Relaxed surfaces of Co4GeB (Pnma)

Miller indices refer to the conventional cell with roughly a = 6.2 Å, b = 2.7 Å, c = 14.7 Å. A slab's termination, or an adsorbate's site, needn't be the most stable one. Unless it was free, the lattice is the bulk crystal's, which may come from another functional.

A (001) slab with H added as an adsorbate (B12Co48Ge12H, net moment 0.1 μB), relaxed in r2SCAN with the first 36 atoms held:
73
Lattice="2.769 6.1021 0 -5.5379 6.1021 0 0 0 27.3246" pbc="T T F"
Co -0.692 3.524 5.939
Ge -4.846 7.578 5.863
Ge -2.077 7.578 5.863
Ge 0.692 7.578 5.863
Co -3.461 9.626 5.939
Co -0.692 9.626 5.939
Co -4.846 5.375 6.712
Co -2.077 5.375 6.712
Co 0.692 5.375 6.712
Co -2.077 3.005 7.811
Co 0.692 3.005 7.811
Co -2.077 9.107 7.811
B -3.461 4.568 7.939
B -0.692 4.568 7.939
B -3.461 10.67 7.939
Co -0.692 0.897 8.182
Co -3.461 6.999 8.182
Co -0.692 6.999 8.182
Co -2.077 5.224 9.327
Co 0.692 5.224 9.327
Co -2.077 11.326 9.327
B 0.692 1.527 9.611
B -2.077 7.629 9.611
B 0.692 7.629 9.611
Co -0.692 3.056 9.713
Co -3.461 9.158 9.713
Co -0.692 9.158 9.713
Co -3.461 6.861 10.858
Co -0.692 6.861 10.858
Co 2.077 6.861 10.858
Ge -3.461 4.582 11.469
Ge -0.692 4.582 11.469
Ge 2.077 4.582 11.469
Co -2.077 2.627 11.779
Co 0.692 2.627 11.779
Co -2.077 8.729 11.779
Co -4.852 5.664 13.061
Co -2.068 5.665 13.068
Co 0.687 5.653 13.077
Ge -3.462 7.636 13.345
Ge -0.693 1.527 13.357
Ge -0.691 7.629 13.372
Co -3.45 3.811 13.973
Co -0.702 3.808 13.969
Co -3.464 9.909 13.962
Co -3.466 6.109 15.087
Co -0.675 6.092 15.148
Co 2.064 6.097 15.115
B 0.688 4.549 15.249
B -2.074 4.579 15.245
B -2.078 10.672 15.219
Co 0.673 2.182 15.492
Co -2.062 8.266 15.484
Co 0.696 8.266 15.509
Co -3.471 3.936 16.628
Co -3.443 10.034 16.648
Co -0.7 3.952 16.691
B -0.678 1.535 16.917
B -0.694 7.539 16.865
B -3.475 7.656 16.852
Co 0.749 6.045 17.043
Co -4.823 6.067 17
Co -2.152 6.062 17.017
Co 0.711 2.337 18.13
Co -2.055 8.389 18.078
Co 0.645 8.41 18.102
Co -0.709 6.542 18.881
Ge -2.099 10.593 18.909
Ge -2.093 4.514 18.954
Ge 0.698 4.515 18.973
Co -3.484 6.588 18.985
Co 2.082 6.587 18.961
H -4.831 7.606 19.572

A (001) slab with Cl added as an adsorbate (B12ClCo48Ge12, net moment 0.7 μB), relaxed in r2SCAN with the first 36 atoms held:
73
Lattice="2.769 6.1021 0 -5.5379 6.1021 0 0 0 27.3246" pbc="T T F"
Co -0.692 3.524 5.939
Ge -4.846 7.578 5.863
Ge -2.077 7.578 5.863
Ge 0.692 7.578 5.863
Co -3.461 9.626 5.939
Co -0.692 9.626 5.939
Co -4.846 5.375 6.712
Co -2.077 5.375 6.712
Co 0.692 5.375 6.712
Co -2.077 3.005 7.811
Co 0.692 3.005 7.811
Co -2.077 9.107 7.811
B -3.461 4.568 7.939
B -0.692 4.568 7.939
B -3.461 10.67 7.939
Co -0.692 0.897 8.182
Co -3.461 6.999 8.182
Co -0.692 6.999 8.182
Co -2.077 5.224 9.327
Co 0.692 5.224 9.327
Co -2.077 11.326 9.327
B 0.692 1.527 9.611
B -2.077 7.629 9.611
B 0.692 7.629 9.611
Co -0.692 3.056 9.713
Co -3.461 9.158 9.713
Co -0.692 9.158 9.713
Co -3.461 6.861 10.858
Co -0.692 6.861 10.858
Co 2.077 6.861 10.858
Ge -3.461 4.582 11.469
Ge -0.692 4.582 11.469
Ge 2.077 4.582 11.469
Co -2.077 2.627 11.779
Co 0.692 2.627 11.779
Co -2.077 8.729 11.779
Co -4.842 5.678 13.043
Co -2.071 5.682 13.049
Co 0.682 5.685 13.046
Ge -0.689 1.537 13.357
Ge -3.464 7.635 13.36
Ge -0.692 7.637 13.366
Co -3.46 3.813 13.968
Co -0.69 3.811 13.97
Co -3.466 9.91 13.971
Co -3.455 6.111 15.114
Co -0.701 6.11 15.12
Co 2.078 6.108 15.094
B -2.072 4.57 15.228
B 0.687 4.589 15.213
B -2.076 10.69 15.205
Co 0.686 2.168 15.51
Co -2.079 8.269 15.497
Co 0.7 8.285 15.503
Co -3.473 3.956 16.629
Co -3.461 10.055 16.623
Co -0.68 3.958 16.669
B -0.68 1.555 16.94
B -3.474 7.6 16.91
B -0.689 7.598 16.876
Co -4.872 6.078 17.002
Co -2.088 6.052 17.019
Co 0.728 6.11 16.984
Co -2.109 2.356 18.11
Co -2.065 8.408 18.08
Co 0.72 2.387 18.155
Ge 0.712 4.633 18.899
Co -3.474 6.554 18.938
Co -0.694 6.597 18.886
Ge -2.085 10.599 18.889
Ge -2.077 4.559 18.988
Co 2.09 6.604 18.962
Cl 0.719 1.628 20.454
